Relaxed point defects in Ga3AlN4 (Pm)

Each is one defect in a periodic cell, named by the atoms that it adds and removes. Nearby atoms may have rearranged, and its site needn't be the most stable one. Unless it was free, the lattice is the bulk crystal's, which may come from another functional.

Ge in place of one Ga atom (Al8Ga23GeN32, charge -1), loosely relaxed in r2SCAN:
64
Lattice="-5.1353 6.3268 -5.4771 -5.1353 -6.3268 -5.4771 -5.1427 6.3268 5.4768" pbc="T T T"
N -8.428 -1.581 -8.29
N -8.426 1.581 -8.289
Ga -10.371 1.567 -8.237
Ga -7.719 -3.123 -7.325
Ge -7.655 0 -7.312
Ga -7.719 3.125 -7.325
Ga -12.823 3.197 -7.312
N -10.886 3.188 -7.298
N -8.305 3.145 -5.468
Ga -10.266 3.174 -5.475
N -13.439 6.327 -5.451
Ga -10.278 6.327 -5.462
N -8.424 0 -5.417
N -8.311 6.327 -5.444
N -5.806 -4.741 -4.626
Al -7.735 -1.565 -4.584
N -5.834 -1.565 -4.58
N -10.951 1.614 -4.566
Al -7.735 1.566 -4.584
N -5.834 1.566 -4.58
Al -12.871 4.748 -4.569
N -10.972 4.749 -4.564
Al -7.683 4.722 -4.619
N -5.806 4.743 -4.626
N -8.225 4.623 -2.87
N -8.224 8.033 -2.871
N -8.324 -1.559 -2.787
Ga -5.129 -1.582 -2.763
N -3.181 -1.6 -2.771
Ga -10.272 1.588 -2.758
N -8.324 1.56 -2.787
Ga -5.129 1.583 -2.763
N -3.182 1.601 -2.771
Ga -10.187 4.725 -2.779
Ga -5.235 4.761 -2.76
Ga -10.187 7.931 -2.779
Ga -7.697 0.001 -1.834
N -5.746 0.001 -1.829
Ga -2.575 0.001 -1.838
Ga -7.688 3.132 -1.835
N -5.752 3.141 -1.821
N -10.904 3.183 -1.846
N -9.989 6.329 -1.83
Ga -7.94 6.328 -1.839
N -5.885 6.327 -1.838
N -10.903 9.473 -1.847
Ga -10.265 0.001 -0.019
Ga -10.278 3.186 -0.012
N -8.314 3.167 0.035
Ga -5.13 3.154 0.002
N -3.17 3.183 0.009
Ga -10.198 6.328 0.028
Ga -5.234 6.327 -0.018
Ga -10.278 9.469 -0.012
N -8.314 9.488 0.035
N -8.221 6.327 0.18
Al -7.735 1.579 0.908
N -5.836 1.579 0.912
Al -2.547 1.607 0.857
Al -7.692 4.731 0.93
N -5.816 4.714 0.911
Al -7.692 7.924 0.93
Ga -5.136 4.741 2.718
N -5.766 6.328 3.631

Ge in place of one Ga atom (Al20Ga59GeN80, charge +1), relaxed in r2SCAN:
160
Lattice="0 12.6535 0 -10.2744 6.3268 -5.4772 -5.1464 6.3268 10.9538" pbc="T T T"
Ge -10.28 7.909 -2.758
N -8.386 7.908 -2.793
Ga -10.267 11.087 -2.776
N -8.324 11.07 -2.793
Ga -10.275 14.234 -2.762
N -8.324 14.234 -2.792
Ga -10.268 17.382 -2.775
N -8.324 17.399 -2.793
N -10.884 9.447 -1.861
N -10.884 19.023 -1.861
Ga -7.706 6.306 -1.823
N -5.77 6.332 -1.836
Ga -7.707 9.509 -1.822
N -5.77 9.485 -1.836
N -10.898 12.643 -1.836
Ga -7.704 12.658 -1.832
N -5.756 12.653 -1.833
N -10.899 15.825 -1.836
Ga -7.705 15.811 -1.832
N -5.756 15.818 -1.834
N -3.168 3.16 0.037
N -8.316 6.328 0.031
Ga -5.14 6.331 0.003
N -3.178 6.326 0.035
Ga -10.273 9.486 0.018
N -8.316 9.489 0.031
Ga -5.14 9.49 0.003
N -3.178 9.49 0.035
Ga -10.275 12.654 -0.003
N -8.312 12.653 0.032
Ga -5.139 12.655 0.002
N -3.168 12.656 0.037
Ga -10.275 15.815 -0.003
N -8.312 15.817 0.032
Ga -5.139 15.819 0.002
Ga -10.272 18.984 0.018
N -5.822 4.747 0.899
Al -2.58 4.747 0.898
N -0.687 4.745 0.898
Al -7.712 7.908 0.905
N -5.825 7.91 0.901
Al -2.579 7.908 0.901
N -0.687 7.909 0.899
Al -12.86 11.074 0.896
N -10.965 11.066 0.883
Al -7.714 11.076 0.902
N -5.823 11.073 0.898
Al -2.58 11.069 0.898
N -0.686 11.073 0.898
Al -12.856 14.235 0.897
N -10.963 14.235 0.891
Al -7.715 14.235 0.899
N -5.822 14.237 0.899
Al -2.598 14.235 0.903
Al -12.86 17.396 0.896
N -10.965 17.403 0.883
Al -7.714 17.395 0.902
Al -12.861 20.561 0.9
N -10.967 20.562 0.894
N -0.667 1.582 0.955
Ga -5.143 4.745 2.72
N -3.182 4.741 2.688
N -8.33 7.909 2.684
Ga -5.14 7.906 2.722
N -3.187 7.905 2.688
N -13.47 11.073 2.682
Ga -10.281 11.073 2.713
N -8.329 11.072 2.683
Ga -5.143 11.067 2.719
N -3.182 11.071 2.687
N -13.469 14.237 2.684
Ga -10.279 14.238 2.711
N -8.326 14.236 2.684
Ga -5.154 14.233 2.72
N -3.191 14.232 2.687
N -13.47 17.399 2.682
Ga -10.281 17.402 2.713
N -8.329 17.399 2.683
N -13.47 20.563 2.682
Ga -10.282 20.564 2.723
Ga -2.605 3.16 3.644
N -5.763 6.325 3.645
Ga -2.579 6.326 3.649
N -10.906 9.493 3.638
Ga -7.716 9.491 3.644
N -5.763 9.488 3.644
Ga -2.579 9.486 3.648
Ga -12.853 12.655 3.633
N -10.904 12.656 3.637
Ga -7.718 12.654 3.645
N -5.763 12.65 3.644
Ga -2.605 12.651 3.644
Ga -12.853 15.82 3.633
N -10.904 15.819 3.637
Ga -7.718 15.819 3.645
N -5.763 15.817 3.644
Ga -12.857 18.982 3.64
N -10.906 18.981 3.638
Ga -7.716 18.98 3.644
Ga -12.857 22.145 3.64
Ga -5.148 6.327 5.48
N -3.182 6.327 5.511
Ga -10.282 9.492 5.472
N -8.319 9.491 5.509
Ga -5.148 9.488 5.48
N -3.182 9.489 5.51
N -13.459 12.655 5.509
Ga -10.284 12.655 5.472
N -8.322 12.655 5.511
Ga -5.15 12.652 5.48
N -3.176 12.653 5.505
Ga -15.413 15.839 5.467
N -13.46 15.817 5.509
Ga -10.284 15.821 5.472
N -8.322 15.816 5.511
Ga -5.15 15.818 5.481
N -3.176 15.816 5.505
N -13.458 18.98 5.509
Ga -10.282 18.983 5.472
N -8.319 18.98 5.509
N -13.458 22.145 5.509
Ga -15.412 25.286 5.467
Al -7.723 7.909 6.374
N -5.831 7.908 6.379
Al -12.854 11.069 6.371
N -10.968 11.074 6.373
Al -7.725 11.073 6.376
N -5.832 11.07 6.378
Al -12.861 14.236 6.355
N -10.98 14.238 6.38
Al -7.722 14.236 6.376
N -5.83 14.235 6.374
Al -12.855 17.403 6.371
N -10.968 17.4 6.373
Al -7.725 17.399 6.376
N -5.832 17.399 6.378
Al -12.859 20.563 6.373
N -10.969 20.564 6.372
Ga -5.146 7.91 8.193
Ga -10.284 11.072 8.19
N -8.334 11.071 8.165
Ga -5.149 11.073 8.195
Ga -10.278 14.236 8.191
N -8.334 14.234 8.164
Ga -5.149 14.236 8.192
Ga -10.284 17.399 8.19
N -8.334 17.396 8.165
Ga -5.148 17.399 8.195
Ga -10.283 20.562 8.189
N -8.332 20.561 8.162
Ga -7.725 9.488 9.118
N -5.771 9.485 9.13
Ga -7.72 12.652 9.121
N -5.77 12.654 9.12
Ga -7.72 15.815 9.121
N -5.77 15.818 9.12
Ga -7.725 18.979 9.118
N -5.771 18.987 9.13
Ga -5.146 12.661 10.949
Ga -5.145 15.811 10.949

Ge in place of one Ga atom (Al8Ga23GeN32, charge +1), relaxed in HSE06:
64
Lattice="-5.1353 6.3268 -5.4771 -5.1353 -6.3268 -5.4771 -5.1427 6.3268 5.4768" pbc="T T T"
N -8.319 -1.581 -8.27
N -8.384 1.584 -8.268
Ge -10.275 1.581 -8.239
Ga -7.71 -0.019 -7.302
N -10.878 3.118 -7.343
Ga -7.708 3.186 -7.302
Ga -10.268 0.008 -5.463
Ga -10.268 3.158 -5.464
N -8.313 3.164 -5.451
N -8.313 0.003 -5.45
N -13.452 6.327 -5.448
N -8.307 6.332 -5.447
Al -7.715 -1.582 -4.579
N -5.819 -1.578 -4.581
N -10.957 1.583 -4.579
Al -7.708 1.584 -4.577
N -5.815 1.583 -4.581
Al -12.85 4.744 -4.583
N -10.954 4.739 -4.59
Al -7.715 4.748 -4.579
N -5.818 4.745 -4.581
N -5.798 -4.743 -4.523
N -8.322 -1.583 -2.789
Ga -5.128 -1.564 -2.777
N -3.184 -1.579 -2.793
Ga -10.273 1.583 -2.758
N -8.322 1.583 -2.791
Ga -5.137 1.583 -2.762
N -3.187 1.583 -2.794
Ga -10.279 4.744 -2.763
N -8.322 4.749 -2.789
Ga -5.128 4.731 -2.777
Ga -10.281 7.91 -2.765
N -8.328 7.91 -2.792
N -5.745 6.374 -1.864
Ga -7.712 0.002 -1.838
N -5.76 -0.007 -1.834
Ga -2.575 0.008 -1.836
N -10.901 3.16 -1.829
Ga -7.712 3.165 -1.838
N -5.76 3.174 -1.835
Ga -2.575 3.159 -1.836
N -10.911 6.331 -1.844
Ga -7.737 6.331 -1.839
N -10.909 9.489 -1.844
Ga -7.736 9.488 -1.839
Ga -5.141 0.002 -0.002
Ga -10.271 3.187 -0.01
N -8.317 3.166 0.029
Ga -5.141 3.165 -0.002
N -3.172 3.161 0.031
Ga -10.282 6.333 -0.008
N -8.313 6.328 0.021
Ga -10.282 9.487 -0.008
N -8.312 9.492 0.02
Ga -10.271 12.633 -0.009
Al -7.721 1.583 0.877
N -5.832 1.583 0.9
Al -2.597 1.583 0.902
Al -7.715 4.75 0.893
N -5.819 4.754 0.888
Al -7.719 7.91 0.897
Ga -5.143 4.75 2.714
N -5.765 6.333 3.65

Ge in place of one Ga atom (Al8Ga23GeN32, atomic moments summing to 0.6 μB), relaxed in HSE06:
64
Lattice="-5.1353 6.3268 -5.4771 -5.1353 -6.3268 -5.4771 -5.1427 6.3268 5.4768" pbc="T T T"
N -8.307 -1.583 -8.272
N -8.36 1.583 -8.273
Ge -10.264 1.583 -8.24
Ga -7.696 -3.168 -7.313
Ga -7.692 -0.018 -7.305
N -10.87 3.128 -7.336
Ga -7.693 3.184 -7.305
Ga -10.259 0.005 -5.465
Ga -10.259 3.161 -5.465
Ga -15.398 6.31 -5.488
N -8.302 0.002 -5.447
N -8.302 3.164 -5.447
N -13.443 6.327 -5.445
N -8.3 6.33 -5.444
Al -7.703 -1.582 -4.578
N -5.809 -1.579 -4.584
N -10.947 1.583 -4.581
Al -7.698 1.583 -4.576
N -5.809 1.583 -4.581
Al -12.838 4.743 -4.583
N -10.947 4.741 -4.591
Al -7.702 4.748 -4.578
N -5.809 4.745 -4.584
N -5.795 -4.744 -4.538
N -8.312 -1.582 -2.793
Ga -5.119 -1.566 -2.773
N -3.172 -1.578 -2.795
Ga -10.263 1.583 -2.758
N -8.312 1.583 -2.792
Ga -5.126 1.583 -2.762
N -3.174 1.583 -2.796
Ga -10.268 4.745 -2.765
N -8.312 4.748 -2.793
Ga -5.119 4.732 -2.773
Ga -10.272 7.91 -2.765
N -8.319 7.91 -2.793
N -5.735 6.365 -1.859
Ga -7.698 0.001 -1.839
N -5.749 -0.003 -1.835
Ga -2.561 0.008 -1.836
N -10.888 3.162 -1.831
Ga -7.698 3.166 -1.839
N -5.749 3.17 -1.835
N -10.894 6.33 -1.84
Ga -7.721 6.329 -1.837
N -10.894 9.49 -1.84
Ga -7.721 9.491 -1.837
Ga -5.132 0 -0.004
Ga -10.263 3.182 -0.011
N -8.308 3.166 0.032
Ga -5.132 3.166 -0.005
N -3.165 3.163 0.033
Ga -10.272 6.334 -0.005
N -8.306 6.33 0.027
Ga -10.272 9.486 -0.005
N -8.306 9.49 0.027
Al -7.706 1.583 0.877
N -5.82 1.583 0.895
Al -2.586 1.583 0.9
Al -7.703 4.75 0.894
N -5.812 4.752 0.886
Al -7.707 7.91 0.898
Ga -5.133 4.749 2.711
N -5.754 6.331 3.647

Ge in place of one Ga atom (Al8Ga23GeN32, charge -1), relaxed in HSE06:
64
Lattice="-5.1353 6.3268 -5.4771 -5.1353 -6.3268 -5.4771 -5.1427 6.3268 5.4768" pbc="T T T"
N -8.327 -1.563 -8.257
Ge -10.22 1.584 -8.269
Ga -7.702 -3.156 -7.315
Ga -7.618 -0.018 -7.293
N -11.003 3.153 -7.308
Ga -7.618 3.185 -7.293
Ga -5.156 -3.185 -5.472
N -8.323 0.004 -5.457
Ga -10.297 3.158 -5.503
N -8.323 3.163 -5.456
N -8.309 6.298 -5.464
Ga -5.111 -0.02 -5.443
Ga -5.111 3.186 -5.443
N -13.456 6.343 -5.444
N -5.941 -4.744 -4.611
Al -7.707 -1.573 -4.583
N -5.814 -1.6 -4.567
N -10.949 1.583 -4.577
Al -7.717 1.583 -4.591
N -5.821 1.583 -4.584
N -10.957 4.744 -4.584
Al -7.707 4.739 -4.583
Al -12.852 4.761 -4.569
N -5.815 4.766 -4.566
N -8.315 -1.557 -2.805
Ga -5.151 -1.625 -2.756
N -3.191 -1.597 -2.78
Ga -10.267 1.583 -2.765
N -8.314 1.583 -2.794
Ga -5.141 1.583 -2.764
N -3.187 1.583 -2.782
Ga -10.251 4.709 -2.767
N -8.316 4.723 -2.805
Ga -5.151 4.792 -2.756
N -12.606 7.911 -2.77
Ga -10.517 7.91 -2.765
N -8.439 7.91 -2.792
N -5.755 -0.02 -1.868
N -5.755 3.186 -1.868
Ga -7.701 0.001 -1.834
Ga -2.566 -0.004 -1.838
N -10.896 3.144 -1.84
Ga -7.701 3.165 -1.834
N -10.799 6.214 -1.771
Ga -7.807 6.346 -1.842
N -5.867 6.34 -1.83
Ga -7.808 9.474 -1.842
N -10.798 9.607 -1.77
Ga -5.117 -0.026 -0.043
Ga -0.021 0.024 0.005
N -8.321 3.15 0.033
Ga -5.117 3.192 -0.044
N -3.173 3.195 0.013
Ga -5.161 6.335 -0.026
N -8.306 6.326 0.066
N -8.306 9.493 0.066
N -5.72 1.583 0.739
Al -7.619 1.583 0.886
Al -2.68 1.583 0.906
Al -7.717 4.732 0.908
N -5.822 4.749 0.893
Al -7.708 7.91 0.911
Ga -5.115 4.784 2.71
N -5.761 6.35 3.637
